Relaxed point defects in SrCd2As6O18 (R-3m)

Each is one defect in a periodic cell, named by the atoms that it adds and removes. Nearby atoms may have rearranged, and its site needn't be the most stable one. Unless it was free, the lattice is the bulk crystal's, which may come from another functional.

One interstitial H atom (As24Cd8HO72Sr4, charge +1), loosely relaxed in r2SCAN+rVV10:
109
Lattice="0 9.6959 5.0537 8.3969 -4.8479 5.0537 8.3969 4.8479 -5.0537" pbc="T T T"
O 6.817 3.938 -3.547
O 10.002 3.92 -3.527
O 8.39 6.722 -3.501
As 7.042 2.477 -2.528
As 7.006 7.29 -2.49
As 9.794 7.284 -2.509
O 5.742 3.287 -1.554
O 8.413 3.004 -1.477
O 11.043 3.325 -1.487
O 6.797 5.745 -1.488
O 9.998 5.758 -1.49
O 8.405 7.858 -1.434
Cd 4.188 2.43 0.015
Cd 12.601 2.442 0.018
Cd 8.413 4.856 -0.002
Cd 8.519 9.625 0.006
H 6.223 10.952 0.401
O 5.781 11.206 1.274
O 12.598 -0.597 1.445
O 6.794 -0.934 1.525
O 10.002 -0.926 1.498
O 4.2 -0.612 1.463
O 2.595 1.505 1.481
O 5.805 1.496 1.469
O 11.006 1.512 1.49
O 14.193 1.526 1.497
O 8.404 1.855 1.525
O 1.558 3.948 1.508
O 6.828 3.94 1.463
O 9.971 3.947 1.482
O 4.192 4.272 1.481
O 12.609 4.267 1.531
O 5.804 6.345 1.527
O 11.006 6.346 1.544
O 8.403 6.658 1.461
O 6.794 8.767 1.477
O 10.008 8.765 1.481
O 4.197 9.094 1.506
O 12.602 9.112 1.545
O 11.03 11.208 1.461
O 8.399 11.547 1.477
O 15.246 3.976 1.561
O 2.571 6.34 1.553
O 14.206 6.342 1.629
As 6.98 -2.426 2.53
As 2.815 -0.011 2.518
As 5.593 -0.017 2.518
As 11.198 -0.013 2.51
As 13.984 -0.005 2.497
As 7.009 2.437 2.518
As 9.789 2.44 2.53
As 2.787 4.843 2.544
As 5.615 4.839 2.518
As 11.176 4.845 2.546
As 7.018 7.23 2.518
As 9.787 7.251 2.519
As 5.574 9.629 2.526
As 11.209 9.714 2.519
As 13.987 9.714 2.547
As 9.842 12.122 2.518
As 14.001 4.842 2.604
As 1.388 7.255 2.563
As 15.401 7.27 2.604
O 6.766 10.637 3.415
O 11.038 -1.525 3.546
O 12.6 0.541 3.511
O 4.202 0.574 3.511
O 2.606 3.342 3.544
O 5.802 3.345 3.512
O 10.978 3.351 3.542
O 8.391 7.848 3.505
O 4.223 10.351 3.5
O 9.994 10.624 3.505
O 8.403 -1.841 3.563
O 5.767 -1.514 3.575
O 6.8 0.922 3.56
O 9.994 0.915 3.563
O 8.393 3.034 3.576
O 14.198 3.337 3.583
O 4.211 5.429 3.564
O 12.576 5.425 3.617
O 6.84 5.741 3.567
O 1.596 5.759 3.619
O 9.952 5.759 3.58
O 2.622 8.208 3.566
O 5.803 8.179 3.576
O 10.964 8.213 3.563
O 14.184 8.212 3.617
O 12.583 10.317 3.58
O 15.185 5.776 3.74
Cd 12.429 7.367 4.999
Sr 8.364 9.715 5.03
Sr 8.432 -4.781 5.052
Cd 8.39 0.004 5.057
Sr 4.246 2.396 5.074
Sr 12.554 2.359 5.052
Cd 8.384 4.834 5.072
Cd 4.199 7.253 5.052
O 5.766 6.358 6.535
O 11.014 6.356 6.499
O 8.392 6.68 6.544
O 8.378 1.776 6.615
O 6.807 3.914 6.585
O 9.973 3.913 6.55
As 11.195 4.859 7.551
As 9.809 7.277 7.563
O 8.407 3.003 8.637
O 6.785 5.784 8.595
O 10.029 5.785 8.565

One interstitial H atom (As24Cd8HO72Sr4, charge -1), loosely relaxed in r2SCAN+rVV10:
109
Lattice="0 9.6959 5.0537 8.3969 -4.8479 5.0537 8.3969 4.8479 -5.0537" pbc="T T T"
O 9.981 3.932 -3.526
O 8.415 6.66 -3.535
O 6.766 3.894 -3.402
As 9.815 2.426 -2.528
As 6.989 2.408 -2.374
As 5.592 4.843 -2.412
O 11.038 3.32 -1.498
O 9.988 5.769 -1.494
O 8.389 7.903 -1.514
O 8.433 3.011 -1.428
O 6.817 5.801 -1.448
O 5.784 3.365 -1.331
Cd 12.591 2.326 -0.036
Cd 8.379 4.869 -0.016
Cd 8.306 9.731 -0.01
Cd 4.195 2.437 0.071
O 12.592 4.192 1.234
O 9.931 3.881 1.368
O 15.252 3.883 1.367
O 10.915 6.323 1.361
O 14.266 6.323 1.36
O 8.344 6.677 1.426
O 9.956 8.786 1.409
O 11.018 11.224 1.449
O 6.804 -0.914 1.527
O 4.194 -0.619 1.472
O 10.977 1.449 1.504
O 14.206 1.449 1.504
O 2.616 1.51 1.501
O 5.772 1.51 1.502
O 8.37 1.812 1.52
O 1.57 3.946 1.468
O 6.82 3.946 1.47
O 4.195 4.261 1.505
O 2.631 6.367 1.538
O 5.76 6.367 1.54
O 12.592 9.143 1.452
O 8.38 11.538 1.548
O 10.024 -0.955 1.646
O 12.593 -0.583 1.606
O 6.772 8.802 1.556
O 4.195 9.097 1.74
O 5.792 11.22 1.69
As 11.174 4.806 2.331
As 14.007 4.807 2.329
As 9.776 7.236 2.439
As 2.803 -0.015 2.519
As 5.585 -0.015 2.52
As 1.395 2.438 2.517
As 6.994 2.437 2.519
As 9.766 2.42 2.492
As 15.417 2.422 2.491
As 2.78 4.854 2.524
As 5.609 4.853 2.525
As 1.398 7.259 2.53
As 6.99 7.26 2.532
As 11.186 9.699 2.456
As 11.196 -0.007 2.64
As 9.797 -2.441 2.671
As 2.793 9.723 2.684
As 5.596 9.724 2.689
O 12.589 5.372 3.253
O 10.994 3.344 3.416
O 14.188 3.347 3.413
O 9.973 5.715 3.44
O 15.209 5.714 3.437
O 4.194 0.57 3.512
O 8.396 3.053 3.542
O 2.584 3.355 3.519
O 5.804 3.355 3.521
O 8.415 7.807 3.498
O 10.982 8.184 3.462
O 14.204 8.187 3.46
O 12.592 10.261 3.532
O 10.018 10.615 3.503
O 8.354 -1.836 3.62
O 5.747 -1.529 3.553
O 12.591 0.625 3.625
O 6.797 0.92 3.561
O 9.968 0.948 3.604
O 4.194 5.425 3.576
O 1.549 5.741 3.56
O 6.839 5.742 3.562
O 11.001 -1.486 3.718
O 2.557 8.169 3.652
O 5.83 8.169 3.654
O 6.824 10.607 3.716
O 4.193 10.295 3.753
Cd 8.407 0.02 5.037
Sr 4.193 2.43 5.011
Cd 8.476 4.881 5.043
Cd 4.193 7.27 5.045
Sr 12.593 2.618 5.064
H 12.652 5.85 5.061
Cd 12.587 7.539 5.131
Sr 8.519 9.599 5.081
Sr 16.663 9.598 5.081
O 8.442 1.828 6.477
O 6.83 3.937 6.46
O 5.768 6.377 6.501
O 10.014 3.953 6.605
O 8.406 6.692 6.596
O 10.997 6.37 6.735
As 7.009 2.388 7.491
As 5.601 4.851 7.508
As 6.971 7.275 7.575
O 8.371 2.959 8.549
O 6.771 5.768 8.553
O 9.957 5.759 8.76
